Relaxed structures: I41/amd YPO4(110) on P42/mnm SnO2(101)

2 cells of YPO4(110) on 2 of SnO2(101), with [001] along [10-1]; the film is strained by −2.1% and −4.8% in the plane and +4.5% along its normal. The learned potential PET-MAD placed the film on the substrate, for up to three pairs of terminations. DFT then relaxed up to 6 Å on each side of the interface, with the rest of the substrate held and the rest of the film rigid, and the same atoms of each slab alone.

The interface (120 O, 16 P, 28 Sn and 16 Y atoms), relaxed in r2SCAN+rVV10:
180
Lattice="0 5.7317 0 -9.5039 0 0 0 0 51.84" pbc="T T F"
O -8.627 0.989 6.637
O -3.876 0.989 6.637
O -8.009 3.851 6.636
O -3.257 3.851 6.636
Sn -7.309 2.227 7.51
Sn -2.557 2.227 7.51
Sn -9.322 5.092 7.51
Sn -4.57 5.092 7.51
O -6.218 0.513 8.208
O -1.466 0.513 8.208
O -5.663 3.379 8.21
O -0.911 3.379 8.21
O -8.049 2.027 9.391
O -3.297 2.027 9.391
O -8.584 4.892 9.392
O -3.832 4.892 9.392
Sn -7.097 0.357 10.117
Sn -2.345 0.357 10.117
Sn -4.784 3.222 10.117
Sn -0.032 3.222 10.117
O -5.679 1.568 10.938
O -0.927 1.568 10.938
O -6.204 4.433 10.936
O -1.452 4.433 10.936
O -8.052 0.232 11.965
O -3.3 0.232 11.965
O -8.58 3.098 11.965
O -3.828 3.098 11.965
Sn -4.752 1.436 12.777
Sn 0 1.436 12.777
Sn -7.128 4.302 12.777
Sn -2.376 4.302 12.777
O -6.204 2.64 13.589
O -1.452 2.64 13.589
O -5.676 5.506 13.589
O -0.923 5.506 13.589
O -8.58 1.306 14.622
O -3.828 1.306 14.622
O -8.052 4.172 14.622
O -3.3 4.172 14.622
Sn -7.128 2.51 15.434
Sn -2.376 2.51 15.434
Sn -4.752 5.376 15.434
Sn 0 5.376 15.434
O -6.204 0.848 16.246
O -1.452 0.848 16.246
O -5.676 3.714 16.246
O -0.923 3.714 16.246
O -8.052 2.38 17.279
O -3.3 2.38 17.279
O -8.58 5.246 17.279
O -3.828 5.246 17.279
Sn -7.128 0.718 18.091
Sn -2.376 0.718 18.091
Sn -4.752 3.584 18.091
Sn 0 3.584 18.091
O -5.676 1.922 18.903
O -0.923 1.922 18.903
O -6.204 4.788 18.903
O -1.452 4.788 18.903
O -8.046 0.581 19.921
O -3.317 0.575 19.932
O -3.828 3.447 19.93
O -8.569 3.47 19.931
Sn -9.471 1.807 20.725
Sn -7.124 4.671 20.744
Sn -4.718 1.804 20.753
Sn -2.42 4.637 20.767
O -0.939 0.133 21.429
O -6.202 2.998 21.499
O -1.423 2.991 21.538
O -5.693 0.176 21.553
O -8.529 1.576 22.542
O -8.024 4.508 22.641
O -3.778 1.67 22.652
O -3.259 4.536 22.659
Sn -0.174 5.584 23.246
Sn -7.083 2.786 23.339
Sn -4.822 0.034 23.391
Sn -2.144 2.744 23.464
O -5.55 3.985 24.047
O -0.945 4.101 24.247
O -1.11 1.214 24.289
O -6.27 1.259 24.34
O -3.934 0.073 25.345
O -8.209 2.986 25.302
O -3.083 2.442 25.407
Y -4.738 3.832 26.041
O -6.834 4.961 26.035
P -3.402 1.194 26.311
Y -7.963 1.071 26.549
P -7.889 3.948 26.469
O -9.041 4.78 27.013
O -4.59 1.804 27.123
O -2.39 0.55 27.19
O -7.221 3.002 27.491
O -0.056 1.555 28.09
O -1.866 3.381 28.14
O -4.916 4.462 28.167
O -6.711 0.546 28.371
Y -1.053 5.331 28.874
P -0.95 2.489 28.96
Y -5.675 2.465 29.134
P -5.742 5.353 29.108
O -0.046 3.435 29.783
O -4.806 0.534 29.896
O -1.752 1.535 29.872
O -6.498 4.392 30.008
O -8.908 0.126 30.675
O -7.179 1.983 30.748
O -4.174 2.97 30.714
O -2.47 4.831 30.693
P -8.071 1.042 31.571
Y -3.32 1.041 31.571
Y -8.072 3.907 31.571
P -3.319 3.907 31.571
O -7.206 0.121 32.432
O -8.935 1.963 32.433
O -2.454 2.986 32.432
O -4.183 4.829 32.433
O -1.807 0.531 33.244
O -4.83 1.554 33.247
O -6.559 3.397 33.244
O -0.079 4.42 33.247
P -5.697 2.475 34.108
Y -0.942 2.475 34.106
Y -5.694 5.341 34.106
P -0.945 5.341 34.108
O -0.086 0.532 34.972
O -6.56 1.552 34.968
O -4.838 3.398 34.972
O -1.808 4.418 34.968
O -4.181 0.119 35.781
O -2.46 1.964 35.779
O -8.933 2.985 35.781
O -7.212 4.83 35.779
Y -8.072 1.041 36.642
P -3.319 1.042 36.643
P -8.071 3.907 36.643
Y -3.32 3.907 36.642
O -2.454 0.121 37.504
O -4.183 1.963 37.505
O -7.206 2.986 37.504
O -8.935 4.829 37.505
O -6.559 0.531 38.316
O -0.079 1.554 38.319
O -1.807 3.397 38.316
O -4.83 4.42 38.319
Y -5.694 2.475 39.178
P -0.945 2.475 39.179
P -5.697 5.341 39.179
Y -0.942 5.341 39.178
O -4.84 0.534 40.048
O -1.805 1.55 40.045
O -0.087 3.4 40.048
O -6.557 4.415 40.045
O -7.223 1.978 40.844
O -2.471 4.844 40.844
O -8.928 0.104 40.851
O -4.176 2.97 40.851
P -8.072 1.042 41.698
Y -3.319 1.041 41.75
Y -8.071 3.907 41.75
P -3.32 3.908 41.698
O -7.18 0.134 42.55
O -8.959 1.951 42.552
O -2.428 3 42.55
O -4.207 4.817 42.552
O -1.885 0.472 43.486
O -4.75 1.61 43.492
O -6.637 3.338 43.486
O -9.502 4.476 43.492
Y -0.947 2.475 44.16
Y -5.699 5.341 44.16
P -5.694 2.476 44.396
P -0.942 5.342 44.396
O -0.195 0.662 45.209
O -6.442 1.427 45.211
O -4.947 3.528 45.209
O -1.69 4.293 45.211

The strained slab of I41/amd YPO4(110) alone (64 O, 16 P and 16 Y atoms), relaxed in r2SCAN+rVV10:
96
Lattice="0 5.7317 0 -9.5039 0 0 0 0 33.6" pbc="T T F"
O -2.568 2.086 6.98
O -8.816 2.854 6.978
O -7.32 4.951 6.979
O -4.064 5.72 6.978
P -3.317 1.037 7.793
P -8.069 3.903 7.793
Y -8.069 1.037 8.002
Y -3.317 3.903 8.002
O -2.375 0.168 8.696
O -4.26 1.905 8.695
O -7.127 3.034 8.696
O -9.012 4.771 8.695
O -6.581 0.517 9.621
O -0.055 1.556 9.621
O -1.829 3.383 9.621
O -4.806 4.422 9.621
Y -5.693 2.469 10.432
Y -0.941 5.335 10.432
P -0.942 2.469 10.475
P -5.694 5.335 10.475
O -4.839 0.54 11.327
O -1.796 1.533 11.327
O -0.087 3.406 11.327
O -6.548 4.399 11.327
O -8.929 0.109 12.131
O -7.21 1.963 12.13
O -4.177 2.975 12.131
O -2.458 4.829 12.13
P -8.069 1.036 12.997
Y -3.318 1.036 12.997
Y -8.07 3.902 12.997
P -3.317 3.902 12.997
O -7.204 0.115 13.858
O -8.933 1.958 13.859
O -2.452 2.981 13.858
O -4.181 4.824 13.859
O -1.805 0.525 14.67
O -4.828 1.549 14.673
O -6.557 3.391 14.67
O -0.076 4.414 14.673
P -5.695 2.47 15.533
Y -0.94 2.469 15.532
Y -5.692 5.335 15.532
P -0.943 5.335 15.533
O -0.083 0.526 16.398
O -6.558 1.546 16.393
O -4.835 3.392 16.398
O -1.806 4.412 16.393
O -4.179 0.113 17.207
O -2.458 1.959 17.204
O -8.931 2.979 17.207
O -7.21 4.825 17.204
Y -8.07 1.036 18.068
P -3.317 1.036 18.069
P -8.069 3.902 18.069
Y -3.318 3.902 18.068
O -2.452 0.115 18.93
O -4.181 1.958 18.93
O -7.204 2.981 18.93
O -8.933 4.824 18.93
O -6.557 0.525 19.742
O -0.076 1.549 19.745
O -1.805 3.391 19.742
O -4.828 4.414 19.745
Y -5.692 2.469 20.604
P -0.943 2.47 20.605
P -5.695 5.335 20.605
Y -0.94 5.335 20.604
O -4.837 0.528 21.474
O -1.803 1.544 21.471
O -0.085 3.394 21.474
O -6.555 4.41 21.471
O -8.926 0.099 22.277
O -7.221 1.973 22.27
O -4.174 2.964 22.277
O -2.469 4.838 22.27
P -8.07 1.036 23.124
P -3.318 3.902 23.124
Y -3.317 1.036 23.176
Y -8.069 3.902 23.176
O -7.178 0.128 23.976
O -8.957 1.946 23.978
O -2.426 2.994 23.976
O -4.205 4.812 23.978
O -1.883 0.466 24.912
O -4.748 1.604 24.918
O -6.635 3.332 24.912
O -9.5 4.47 24.918
Y -0.945 2.47 25.586
Y -5.697 5.335 25.586
P -5.692 2.47 25.822
P -0.94 5.336 25.822
O -0.193 0.657 26.635
O -6.44 1.421 26.637
O -4.945 3.522 26.635
O -1.688 4.287 26.637
